Relaxed structures from a DFT study of Te on Si's site at the double Shockley stacking fault (6,2) on (0001) in SiC (P63mc); 4H polytype

They can include metastable forms, forms that only their symmetry keeps from distorting, and reference structures, such as a clean host or a free molecule. Many lattices were held, and may come from another functional. Learned potentials proposed many of the starting structures, and made any amorphous part.

A periodic cell with the fault and a point defect at one site (144 C, 143 Si and 1 Te atoms), relaxed in r2SCAN:
288
Lattice="9.2277 -5.3276 0 0 10.6552 0 -1.538 0.8879 30.1994" pbc="T T T"
Si 4.615 -2.665 0.009
Si 7.691 -2.664 0.009
Si 0.001 -0.001 0.009
Si 3.077 -0.001 0.009
Si 6.153 -0.001 0.009
Si 1.539 2.663 0.009
Si 4.615 2.663 0.009
Si 7.691 2.663 0.008
Si 0.001 5.327 0.009
Si 3.077 5.327 0.009
Si 6.153 5.327 0.009
Si 1.539 7.991 0.009
C 4.615 -2.665 1.894
C 7.691 -2.665 1.894
C 0.002 -0.001 1.894
C 3.078 -0.001 1.894
C 6.154 -0.001 1.894
C 1.54 2.663 1.894
C 4.616 2.663 1.894
C 7.691 2.663 1.893
C 0.002 5.326 1.893
C 3.077 5.327 1.894
C 6.153 5.326 1.894
C 1.54 7.99 1.894
Si 7.691 -4.441 2.526
Si 3.078 -1.777 2.526
Si 6.153 -1.777 2.525
Si 1.54 0.887 2.525
Si 4.616 0.887 2.526
Si 7.692 0.887 2.525
Si 0.002 3.551 2.525
Si 3.078 3.551 2.525
Si 6.154 3.551 2.526
Si 1.539 6.215 2.525
Si 4.615 6.214 2.525
Si 0.002 8.878 2.525
C 7.691 -4.441 4.417
C 3.078 -1.777 4.417
C 6.153 -1.777 4.416
C 1.539 0.887 4.416
C 4.615 0.887 4.417
C 7.691 0.887 4.416
C 0.002 3.551 4.416
C 3.077 3.551 4.416
C 6.153 3.55 4.416
C 1.54 6.214 4.416
C 4.615 6.215 4.416
C 0.001 8.878 4.416
Si 4.615 -2.665 5.041
Si 7.691 -2.665 5.041
Si 0.001 -0.001 5.041
Si 3.077 -0.001 5.041
Si 6.153 -0.001 5.041
Si 1.539 2.663 5.041
Si 4.615 2.663 5.041
Si 7.691 2.663 5.041
Si 0.001 5.327 5.041
Si 3.077 5.327 5.041
Si 6.153 5.326 5.041
Si 1.539 7.99 5.041
C 4.614 -2.665 6.926
C 7.691 -2.665 6.926
C 0 -0.001 6.926
C 3.077 -0.001 6.926
C 6.153 -0.001 6.926
C 1.539 2.663 6.926
C 4.614 2.663 6.926
C 7.69 2.663 6.926
C 0.001 5.327 6.926
C 3.076 5.327 6.926
C 6.152 5.327 6.926
C 1.539 7.991 6.926
Si 6.152 -3.553 7.558
Si 1.538 -0.888 7.557
Si 4.615 -0.889 7.558
Si 7.691 -0.889 7.557
Si 0.001 1.775 7.558
Si 3.076 1.775 7.558
Si 6.153 1.775 7.558
Si 1.539 4.439 7.558
Si 4.614 4.439 7.557
Si 7.69 4.439 7.558
Si 0 7.103 7.558
Si 3.077 7.103 7.558
C 6.151 -3.553 9.449
C 1.538 -0.887 9.448
C 4.614 -0.889 9.449
C 7.691 -0.89 9.448
C 0.001 1.776 9.45
C 3.075 1.776 9.45
C 6.152 1.775 9.449
C 1.538 4.438 9.45
C 4.613 4.438 9.448
C 7.69 4.439 9.449
C 0 7.103 9.449
C 3.076 7.103 9.449
Si 4.614 -2.664 10.075
Si 7.691 -2.666 10.073
Si 0 0 10.074
Si 3.077 0 10.074
Si 6.154 -0.002 10.072
Si 1.538 2.663 10.079
Si 4.614 2.662 10.074
Si 7.69 2.663 10.075
Si 0.001 5.327 10.074
Si 3.075 5.327 10.074
Si 6.15 5.326 10.072
Si 1.538 7.993 10.072
C 4.614 -2.664 11.963
C 7.69 -2.667 11.959
C -0.002 0.001 11.959
C 3.079 0.001 11.959
C 6.158 -0.004 11.956
C 1.538 2.663 11.969
C 4.614 2.66 11.959
C 7.69 2.663 11.963
C 0.003 5.329 11.959
C 3.073 5.329 11.96
C 6.146 5.324 11.956
C 1.538 7.998 11.956
Si 3.075 -1.773 12.588
Si 6.155 -1.778 12.588
Si 1.538 0.881 12.588
Si 4.622 0.883 12.579
Si 7.693 0.885 12.588
Si 6.149 3.549 12.587
Si -0.005 3.554 12.588
Si 3.081 3.554 12.588
Si 1.538 6.225 12.579
Si 4.611 6.213 12.588
Si 7.682 6.21 12.579
Si 0.001 8.883 12.588
C 3.078 -1.772 14.476
C 6.155 -1.78 14.476
C 1.538 0.874 14.482
C 4.629 0.878 14.46
C 7.694 0.887 14.476
C 6.149 3.547 14.476
C -0.011 3.558 14.482
C 3.087 3.558 14.482
C 1.538 6.233 14.461
C 4.609 6.215 14.476
C 7.675 6.206 14.46
C -0.002 8.883 14.476
Si 4.62 -0.895 15.099
Si 7.685 -0.885 15.1
Si -0.012 1.768 15.074
Si 3.088 1.768 15.074
Si 6.161 1.773 15.098
Si 4.619 4.442 15.101
Si 7.683 4.433 15.098
Si 1.538 4.453 15.075
Si -0.003 7.112 15.099
Si 3.078 7.112 15.098
Si 6.143 7.101 15.099
Si 1.538 9.761 15.101
C 1.538 -0.879 17.001
C 4.641 -0.915 16.988
C 7.699 -0.893 17.001
C -0.227 1.644 16.98
C 3.305 1.641 16.98
C 6.187 1.765 16.988
C 4.604 4.434 17.001
C 7.663 4.414 16.988
C 1.536 4.706 16.98
C -0.01 7.139 16.988
C 3.085 7.139 16.988
C 6.117 7.092 16.988
Te 1.539 2.664 17.313
Si 4.615 -2.665 17.616
Si 7.608 -2.667 17.646
Si 3.121 -0.071 17.646
Si 6.153 -0.002 17.623
Si 4.696 2.659 17.646
Si 7.69 2.664 17.616
Si 6.15 5.326 17.622
Si -0.039 5.401 17.646
Si 3.113 5.401 17.646
Si 1.537 7.992 17.623
Si -0.043 10.585 17.646
C 4.614 -2.664 19.512
C 7.68 -2.663 19.519
C 3.08 -0.01 19.519
C 6.151 0 19.512
C 1.539 2.664 19.541
C 4.624 2.665 19.519
C 7.69 2.664 19.512
C -0.007 5.335 19.519
C 3.082 5.336 19.519
C 6.152 5.328 19.512
C 1.538 7.991 19.512
C -0.004 10.646 19.519
Si 6.146 -1.771 20.147
Si 1.538 0.868 20.139
Si 4.617 0.887 20.137
Si 7.682 0.89 20.148
Si -0.017 3.561 20.139
Si 3.093 3.562 20.14
Si 6.157 3.556 20.147
Si 1.538 6.218 20.137
Si 4.621 6.218 20.148
Si 7.688 6.214 20.138
Si 0.001 8.872 20.147
Si 3.075 8.872 20.148
C 7.69 -4.44 22.026
C 6.15 -1.775 22.03
C 1.538 0.887 22.023
C 4.614 0.888 22.026
C 7.687 0.889 22.03
C -0.001 3.552 22.023
C 3.077 3.553 22.024
C 6.154 3.553 22.03
C 1.537 6.216 22.026
C 4.616 6.217 22.031
C 0 8.877 22.03
C 3.076 8.877 22.031
Si 6.153 -3.551 22.661
Si 4.613 -0.887 22.661
Si 7.688 -0.887 22.659
Si 0 1.776 22.656
Si 3.075 1.776 22.656
Si 6.151 1.777 22.661
Si 1.537 4.439 22.656
Si 4.615 4.441 22.659
Si 7.691 4.44 22.661
Si -0.001 7.102 22.661
Si 3.076 7.102 22.661
Si 1.538 9.766 22.659
C 0.001 1.776 24.548
C 3.076 1.776 24.548
C 1.538 4.439 24.548
C 6.153 -3.551 24.552
C 1.538 -0.889 24.55
C 4.613 -0.887 24.552
C 7.689 -0.888 24.55
C 6.151 1.776 24.551
C 4.614 4.44 24.55
C 7.691 4.44 24.552
C 0 7.103 24.552
C 3.076 7.103 24.552
Si 7.691 -4.439 25.175
Si 3.076 -1.776 25.176
Si 6.152 -1.776 25.176
Si 1.539 0.888 25.174
Si 4.613 0.888 25.175
Si 7.689 0.888 25.176
Si 0 3.551 25.174
Si 3.076 3.552 25.174
Si 6.152 3.552 25.176
Si 1.538 6.214 25.175
Si 4.614 6.216 25.176
Si 0.001 8.879 25.176
C 7.691 -4.44 27.06
C 3.076 -1.776 27.061
C 6.152 -1.776 27.061
C 1.538 0.888 27.059
C 4.614 0.888 27.06
C 7.69 0.888 27.06
C 0.001 3.551 27.059
C 3.076 3.551 27.059
C 6.152 3.552 27.06
C 1.538 6.215 27.06
C 4.615 6.215 27.061
C 0.001 8.879 27.06
Si 4.614 -2.664 27.692
Si 7.691 -2.664 27.692
Si 0.001 0 27.692
Si 3.076 0 27.692
Si 6.152 0 27.692
Si 1.539 2.663 27.692
Si 4.614 2.664 27.692
Si 7.69 2.664 27.692
Si 0 5.327 27.692
Si 3.077 5.327 27.692
Si 6.153 5.328 27.692
Si 1.539 7.991 27.692
C 4.615 -2.665 29.583
C 7.691 -2.664 29.583
C 0.001 -0.001 29.584
C 3.077 -0.001 29.583
C 6.153 -0.001 29.583
C 1.539 2.663 29.583
C 4.615 2.663 29.583
C 7.691 2.663 29.583
C 0.001 5.327 29.583
C 3.077 5.327 29.583
C 6.153 5.327 29.583
C 1.539 7.99 29.583

A periodic cell with the fault and a point defect at one site (144 C, 143 Si and 1 Te atoms), relaxed in r2SCAN:
288
Lattice="9.2277 -5.3276 0 0 10.6552 0 -1.538 0.8879 30.1994" pbc="T T T"
Si 7.687 -2.666 0.012
Si 3.073 -0.002 0.011
Si 6.149 -0.002 0.011
Si 9.225 -0.002 0.012
Si 1.536 2.661 0.011
Si 4.611 2.662 0.011
Si 7.687 2.662 0.012
Si 3.073 5.325 0.011
Si 6.149 5.325 0.012
Si 9.225 5.325 0.011
Si 1.535 7.989 0.012
Si 4.611 7.989 0.012
C 7.69 -2.665 1.896
C 3.076 -0.002 1.895
C 6.152 -0.002 1.895
C 1.538 2.662 1.895
C 4.614 2.662 1.895
C 7.69 2.662 1.896
C 0 5.326 1.896
C 3.076 5.326 1.895
C 6.152 5.326 1.896
C 1.538 7.99 1.896
C 4.614 7.99 1.896
C 0 10.654 1.895
Si 3.077 -1.777 2.526
Si 6.152 -1.777 2.525
Si 1.539 0.886 2.525
Si 4.614 0.887 2.525
Si 7.69 0.886 2.526
Si 0.001 3.55 2.526
Si 3.076 3.55 2.525
Si 6.152 3.55 2.526
Si 1.539 6.214 2.525
Si 4.614 6.214 2.526
Si 7.69 6.214 2.525
Si 0 8.878 2.525
C 7.692 -4.44 4.415
C 3.079 -1.776 4.416
C 6.155 -1.776 4.416
C 1.541 0.887 4.416
C 4.617 0.888 4.415
C 7.693 0.888 4.416
C 0.003 3.551 4.416
C 3.079 3.551 4.416
C 6.155 3.551 4.416
C 1.541 6.215 4.416
C 4.617 6.215 4.416
C 0.003 8.879 4.416
Si 4.617 -2.664 5.038
Si 7.693 -2.664 5.038
Si 0.003 0 5.038
Si 3.079 0 5.038
Si 6.155 0 5.038
Si 1.541 2.664 5.038
Si 4.617 2.664 5.039
Si 7.693 2.664 5.038
Si 0.003 5.328 5.038
Si 3.079 5.327 5.039
Si 6.155 5.327 5.038
Si 1.541 7.991 5.038
C 4.619 -2.663 6.922
C 7.694 -2.663 6.922
C 0.004 0.001 6.922
C 3.081 0.002 6.922
C 6.157 0.001 6.922
C 1.543 2.665 6.923
C 4.619 2.665 6.923
C 7.694 2.665 6.922
C 0.005 5.329 6.922
C 3.081 5.329 6.923
C 6.157 5.329 6.922
C 1.543 7.993 6.922
Si 6.157 -3.551 7.553
Si 1.543 -0.885 7.551
Si 4.619 -0.887 7.552
Si 7.696 -0.887 7.551
Si 0.005 1.777 7.552
Si 3.081 1.777 7.552
Si 6.157 1.777 7.553
Si 1.543 4.441 7.552
Si 4.62 4.441 7.553
Si 7.694 4.441 7.553
Si 0.005 7.105 7.552
Si 3.081 7.105 7.553
C 6.158 -3.55 9.444
C 1.545 -0.882 9.44
C 4.622 -0.886 9.443
C 7.7 -0.887 9.44
C 0.007 1.778 9.443
C 3.084 1.779 9.443
C 6.16 1.778 9.444
C 1.546 4.443 9.443
C 4.622 4.443 9.443
C 7.696 4.442 9.444
C 0.007 7.107 9.443
C 3.083 7.107 9.444
Si 4.621 -2.661 10.069
Si 7.697 -2.662 10.066
Si 0.006 0.003 10.066
Si 3.084 0.003 10.065
Si 6.164 0 10.063
Si 1.546 2.667 10.065
Si 4.622 2.667 10.066
Si 7.698 2.666 10.069
Si 0.008 5.331 10.065
Si 3.085 5.331 10.066
Si 6.159 5.33 10.07
Si 1.545 7.999 10.063
C 6.171 -0.002 11.944
C 1.547 8.007 11.944
C 4.623 -2.659 11.956
C 7.698 -2.662 11.951
C 0.007 0.004 11.951
C 3.088 0.006 11.951
C 1.547 2.668 11.951
C 4.625 2.668 11.952
C 7.699 2.667 11.956
C 0.012 5.333 11.951
C 3.086 5.333 11.952
C 6.161 5.331 11.958
Si 7.699 -4.435 12.582
Si 3.086 -1.769 12.58
Si 6.163 -1.774 12.581
Si 1.544 0.89 12.571
Si 4.639 0.887 12.562
Si 7.702 0.891 12.58
Si 0.006 3.554 12.571
Si 3.086 3.556 12.573
Si 6.162 3.554 12.584
Si 1.551 6.236 12.562
Si 4.622 6.221 12.584
Si 0.008 8.886 12.581
C 4.655 0.881 14.437
C 1.554 6.252 14.437
C 7.701 -4.435 14.473
C 3.088 -1.765 14.47
C 6.165 -1.776 14.47
C 1.546 0.887 14.459
C 7.706 0.891 14.47
C 0.004 3.556 14.459
C 3.079 3.552 14.471
C 6.162 3.555 14.472
C 4.623 6.221 14.472
C 0.008 8.889 14.47
Si 3.11 1.741 15.021
Si 1.526 4.485 15.021
Si 6.162 -3.551 15.102
Si 1.549 -0.885 15.099
Si 4.629 -0.887 15.096
Si 7.699 -0.882 15.098
Si 0.014 1.783 15.08
Si 6.171 1.78 15.095
Si 4.626 4.446 15.095
Si 7.697 4.446 15.102
Si 0.01 7.114 15.096
Si 3.09 7.116 15.095
C 3.245 1.604 16.865
C 1.474 4.671 16.865
C 6.163 -3.557 16.992
C 4.645 -0.915 16.99
C 7.686 -0.885 16.989
C -0.018 1.764 16.983
C 6.176 1.777 16.989
C 4.616 4.44 16.977
C 7.692 4.45 16.992
C -0.007 7.143 16.99
C 3.09 7.123 16.989
C 1.539 9.762 16.989
Si 4.632 -2.672 17.622
Si 7.679 -2.652 17.632
Si 3.102 -0.082 17.609
Si 6.153 -0.001 17.623
Si 4.642 2.669 17.623
Si 7.693 2.683 17.622
Si 3.095 5.349 17.623
Si 6.155 5.329 17.616
Si -0.058 5.39 17.609
Si 1.539 7.992 17.623
Si 0.006 10.639 17.632
Te 1.784 2.805 17.721
C 7.671 -2.669 19.518
C 3.062 -0.005 19.508
C 6.142 -0.006 19.511
C 4.606 2.645 19.516
C 7.68 2.659 19.512
C -0.011 5.318 19.508
C 3.056 5.33 19.516
C 6.139 5.32 19.51
C 1.528 7.986 19.511
C 4.605 7.985 19.511
C -0.013 10.641 19.518
C 1.462 2.62 19.773
Si 6.134 -1.779 20.141
Si 4.608 0.879 20.145
Si 7.672 0.887 20.143
Si 6.143 3.542 20.144
Si 1.528 6.215 20.145
Si 4.601 6.212 20.144
Si 7.678 6.209 20.144
Si -0.012 8.865 20.141
Si 3.066 8.865 20.143
Si 1.509 0.824 20.206
Si -0.07 3.559 20.206
Si 3.085 3.557 20.161
C 6.139 -1.779 22.031
C 4.602 0.881 22.032
C 7.676 0.885 22.03
C 6.142 3.55 22.031
C 1.525 6.21 22.032
C 4.606 6.209 22.031
C 7.681 6.211 22.03
C -0.009 8.871 22.031
C 3.066 8.87 22.03
C 1.533 0.861 22.071
C -0.027 3.562 22.071
C 3.074 3.551 22.051
Si 4.601 -0.894 22.664
Si 7.667 -0.883 22.683
Si -0.011 1.77 22.672
Si 3.07 1.769 22.673
Si 6.14 1.774 22.66
Si 1.528 4.439 22.673
Si 4.609 4.438 22.672
Si 7.681 4.435 22.663
Si -0.012 7.096 22.664
Si 3.067 7.095 22.66
Si 6.142 7.1 22.663
Si 1.53 9.746 22.683
C 4.603 -0.893 24.557
C 7.674 -0.888 24.568
C -0.009 1.771 24.561
C 3.068 1.772 24.562
C 6.142 1.773 24.554
C 1.53 4.437 24.562
C 4.609 4.438 24.562
C 7.683 4.436 24.556
C -0.01 7.098 24.557
C 3.068 7.098 24.554
C 6.144 7.101 24.556
C 1.529 9.755 24.568
Si 6.14 -1.779 25.185
Si 1.53 0.882 25.183
Si 4.606 0.884 25.181
Si 7.679 0.887 25.184
Si -0.01 3.549 25.183
Si 3.07 3.549 25.183
Si 6.145 3.548 25.181
Si 1.53 6.212 25.181
Si 4.607 6.213 25.181
Si 7.682 6.211 25.181
Si -0.009 8.872 25.185
Si 3.069 8.872 25.184
C 6.145 -1.78 27.069
C 1.532 0.884 27.067
C 4.609 0.884 27.066
C 7.684 0.886 27.068
C -0.006 3.549 27.067
C 3.071 3.549 27.068
C 6.147 3.548 27.066
C 1.532 6.213 27.066
C 4.608 6.213 27.066
C 7.683 6.212 27.066
C -0.007 8.875 27.069
C 3.071 8.875 27.068
Si 7.684 -2.667 27.697
Si 3.071 -0.004 27.697
Si 6.147 -0.003 27.698
Si 1.533 2.661 27.697
Si 4.609 2.661 27.697
Si 7.684 2.661 27.699
Si -0.005 5.325 27.697
Si 3.071 5.325 27.697
Si 6.146 5.324 27.697
Si 1.533 7.988 27.698
Si 4.609 7.988 27.699
Si -0.006 10.652 27.697
C 7.687 -2.666 29.588
C 3.073 -0.003 29.588
C 6.149 -0.003 29.588
C 1.535 2.661 29.587
C 4.611 2.661 29.587
C 7.687 2.661 29.589
C -0.003 5.325 29.588
C 3.073 5.325 29.587
C 6.149 5.325 29.588
C 1.535 7.989 29.588
C 4.611 7.989 29.589
C -0.003 10.653 29.587

A periodic cell with the fault and a point defect at one site (144 C, 143 Si and 1 Te atoms), relaxed in r2SCAN:
288
Lattice="9.2277 -5.3276 0 0 10.6552 0 -1.538 0.8879 30.1994" pbc="T T T"
Si 7.686 -2.666 0.009
Si 3.072 -0.002 0.009
Si 6.148 -0.002 0.009
Si 9.224 -0.002 0.009
Si 1.534 2.662 0.009
Si 4.61 2.662 0.009
Si 7.686 2.662 0.01
Si 3.072 5.325 0.009
Si 6.148 5.325 0.009
Si 9.224 5.325 0.009
Si 1.534 7.989 0.009
Si 4.61 7.989 0.01
C 7.689 -2.665 1.894
C 3.075 -0.001 1.894
C 6.151 -0.001 1.894
C 1.537 2.662 1.894
C 4.613 2.662 1.894
C 7.688 2.663 1.894
C -0.001 5.326 1.894
C 3.075 5.326 1.894
C 6.151 5.326 1.894
C 1.537 7.99 1.894
C 4.613 7.99 1.894
C -0.001 10.654 1.894
Si 6.151 -1.777 2.525
Si 1.537 0.887 2.525
Si 4.613 0.887 2.525
Si 7.689 0.887 2.525
Si -0.001 3.551 2.525
Si 3.075 3.55 2.525
Si 6.151 3.551 2.525
Si 1.537 6.214 2.525
Si 4.613 6.214 2.525
Si 7.689 6.214 2.524
Si -0.001 8.878 2.525
Si 3.075 8.878 2.525
C 7.691 -4.44 4.415
C 3.077 -1.776 4.416
C 6.153 -1.776 4.415
C 1.539 0.888 4.415
C 4.615 0.888 4.415
C 7.691 0.888 4.415
C 0.001 3.552 4.416
C 3.077 3.552 4.415
C 6.153 3.552 4.416
C 1.54 6.216 4.415
C 4.615 6.216 4.415
C 0.001 8.88 4.415
Si 4.616 -2.664 5.039
Si 7.691 -2.664 5.039
Si 0.002 0 5.039
Si 3.078 0 5.039
Si 6.153 0 5.039
Si 1.54 2.664 5.039
Si 4.615 2.664 5.039
Si 7.692 2.664 5.039
Si 0.002 5.328 5.039
Si 3.077 5.328 5.039
Si 6.153 5.328 5.039
Si 1.539 7.992 5.039
C 4.617 -2.662 6.924
C 7.693 -2.662 6.923
C 0.003 0.002 6.923
C 3.08 0.002 6.924
C 6.155 0.002 6.924
C 1.541 2.666 6.924
C 4.617 2.666 6.924
C 7.693 2.666 6.924
C 0.004 5.33 6.923
C 3.079 5.33 6.924
C 6.155 5.33 6.924
C 1.541 7.994 6.924
Si 6.155 -3.549 7.555
Si 1.542 -0.885 7.554
Si 4.618 -0.886 7.555
Si 7.694 -0.886 7.554
Si 0.004 1.778 7.555
Si 3.08 1.778 7.555
Si 6.156 1.778 7.555
Si 1.542 4.442 7.555
Si 4.617 4.442 7.554
Si 7.693 4.442 7.555
Si 0.004 7.106 7.555
Si 3.08 7.106 7.555
C 6.158 -3.548 9.447
C 1.544 -0.883 9.445
C 4.62 -0.884 9.446
C 7.697 -0.885 9.444
C 0.006 1.779 9.446
C 3.082 1.78 9.446
C 6.159 1.779 9.446
C 1.544 4.444 9.446
C 4.619 4.443 9.445
C 7.695 4.443 9.447
C 0.006 7.108 9.446
C 3.082 7.108 9.446
Si 4.62 -2.66 10.072
Si 7.696 -2.66 10.07
Si 0.006 0.004 10.07
Si 3.082 0.004 10.069
Si 6.16 0.003 10.069
Si 1.544 2.668 10.068
Si 4.621 2.668 10.069
Si 7.697 2.668 10.072
Si 0.006 5.332 10.069
Si 3.083 5.332 10.069
Si 6.157 5.331 10.07
Si 1.544 7.998 10.069
C 4.622 -2.659 11.959
C 7.697 -2.661 11.957
C 0.006 0.005 11.957
C 3.085 0.005 11.956
C 6.165 0.002 11.953
C 1.546 2.669 11.957
C 4.623 2.667 11.955
C 7.698 2.669 11.958
C 0.009 5.333 11.956
C 3.084 5.334 11.955
C 6.155 5.33 11.955
C 1.546 8.002 11.953
Si 7.69 -4.439 12.574
Si 3.084 -1.77 12.583
Si 6.16 -1.772 12.584
Si 1.545 0.891 12.575
Si 4.629 0.888 12.571
Si 7.699 0.893 12.583
Si 0.006 3.557 12.575
Si 3.086 3.558 12.572
Si 6.16 3.555 12.584
Si 1.546 6.229 12.571
Si 4.62 6.221 12.584
Si 0.007 8.885 12.584
C 3.084 -1.768 14.472
C 6.161 -1.774 14.473
C 1.545 0.892 14.474
C 4.637 0.883 14.457
C 7.701 0.891 14.472
C 0.007 3.556 14.474
C 3.086 3.557 14.47
C 6.157 3.553 14.472
C 1.545 6.238 14.457
C 4.617 6.22 14.473
C 7.68 6.21 14.462
C 0.006 8.887 14.473
Si -0.017 1.766 15.038
Si 3.106 1.768 15.033
Si 1.546 4.47 15.032
Si 6.15 -3.549 15.098
Si 1.544 -0.889 15.098
Si 4.624 -0.889 15.095
Si 7.692 -0.882 15.098
Si 6.166 1.779 15.096
Si 4.626 4.447 15.097
Si 7.691 4.437 15.097
Si 0.004 7.113 15.095
Si 3.085 7.115 15.095
C -0.138 1.697 16.944
C 3.217 1.707 16.933
C 1.549 4.598 16.932
C 1.541 -0.882 16.99
C 4.632 -0.895 16.987
C 7.696 -0.888 16.991
C 6.174 1.771 16.988
C 4.618 4.442 16.989
C 7.678 4.428 16.988
C 0.003 7.123 16.987
C 3.081 7.126 16.987
C 6.135 7.099 16.988
Si 4.615 -2.661 17.622
Si 7.622 -2.648 17.634
Si 3.098 -0.061 17.629
Si 6.155 0.002 17.623
Te 1.54 2.666 17.621
Si 4.683 2.682 17.629
Si 7.693 2.664 17.622
Si 6.155 5.33 17.623
Si -0.042 5.378 17.63
Si 3.127 5.38 17.629
Si 1.54 7.994 17.624
Si -0.02 10.59 17.634
C 7.681 -2.667 19.513
C 3.073 -0.001 19.511
C 6.148 -0.001 19.51
C 4.611 2.661 19.509
C 7.686 2.661 19.509
C -0.003 5.327 19.511
C 3.072 5.328 19.51
C 6.148 5.326 19.51
C 1.534 7.99 19.51
C 4.609 7.991 19.509
C -0.007 10.651 19.513
C 1.527 2.659 19.675
Si 6.137 -1.774 20.143
Si 4.614 0.884 20.142
Si 7.678 0.891 20.142
Si 6.155 3.553 20.141
Si 1.534 6.219 20.142
Si 4.615 6.219 20.141
Si 7.68 6.211 20.143
Si -0.007 8.868 20.143
Si 3.072 8.87 20.142
Si 1.531 0.83 20.183
Si -0.055 3.576 20.183
Si 3.117 3.576 20.179
C 6.141 -1.778 22.028
C 1.528 0.875 22.048
C 4.604 0.885 22.027
C 7.679 0.884 22.027
C 6.143 3.549 22.027
C -0.017 3.552 22.048
C 3.072 3.551 22.045
C 1.529 6.211 22.027
C 4.605 6.212 22.027
C 7.68 6.212 22.028
C -0.009 8.874 22.028
C 3.066 8.875 22.027
Si 4.603 -0.892 22.659
Si 7.67 -0.886 22.67
Si -0.015 1.769 22.666
Si 3.071 1.769 22.666
Si 6.142 1.774 22.658
Si 1.528 4.441 22.666
Si 4.613 4.441 22.668
Si 7.681 4.435 22.659
Si -0.011 7.098 22.659
Si 3.067 7.099 22.658
Si 6.142 7.101 22.659
Si 1.528 9.752 22.67
C 4.603 -0.892 24.552
C 7.677 -0.891 24.558
C -0.01 1.771 24.555
C 3.066 1.771 24.554
C 6.141 1.772 24.551
C 1.528 4.436 24.555
C 4.606 4.437 24.556
C 7.681 4.435 24.551
C -0.01 7.098 24.551
C 3.066 7.098 24.551
C 6.142 7.1 24.551
C 1.528 9.759 24.557
Si 6.14 -1.78 25.178
Si 1.529 0.882 25.178
Si 4.605 0.883 25.177
Si 7.679 0.885 25.178
Si -0.011 3.548 25.178
Si 3.068 3.548 25.178
Si 6.144 3.548 25.178
Si 1.529 6.212 25.177
Si 4.605 6.213 25.178
Si 7.679 6.211 25.177
Si -0.011 8.873 25.179
Si 3.067 8.874 25.178
C 6.144 -1.779 27.063
C 1.531 0.885 27.063
C 4.608 0.885 27.062
C 7.683 0.886 27.063
C -0.007 3.549 27.063
C 3.069 3.549 27.063
C 6.146 3.549 27.063
C 1.531 6.213 27.062
C 4.607 6.213 27.063
C 7.683 6.212 27.062
C -0.007 8.876 27.063
C 3.07 8.876 27.063
Si 7.683 -2.667 27.693
Si 3.07 -0.003 27.694
Si 6.146 -0.003 27.694
Si 1.532 2.661 27.694
Si 4.608 2.661 27.694
Si 7.683 2.661 27.695
Si -0.006 5.325 27.693
Si 3.07 5.325 27.693
Si 6.145 5.325 27.694
Si 1.532 7.988 27.694
Si 4.607 7.988 27.695
Si -0.007 10.652 27.693
C 7.686 -2.666 29.584
C 3.072 -0.002 29.584
C 6.148 -0.002 29.585
C 1.534 2.662 29.585
C 4.61 2.661 29.584
C 7.686 2.661 29.586
C -0.004 5.325 29.584
C 3.072 5.325 29.584
C 6.148 5.325 29.585
C 1.534 7.989 29.585
C 4.61 7.989 29.586
C -0.004 10.653 29.584
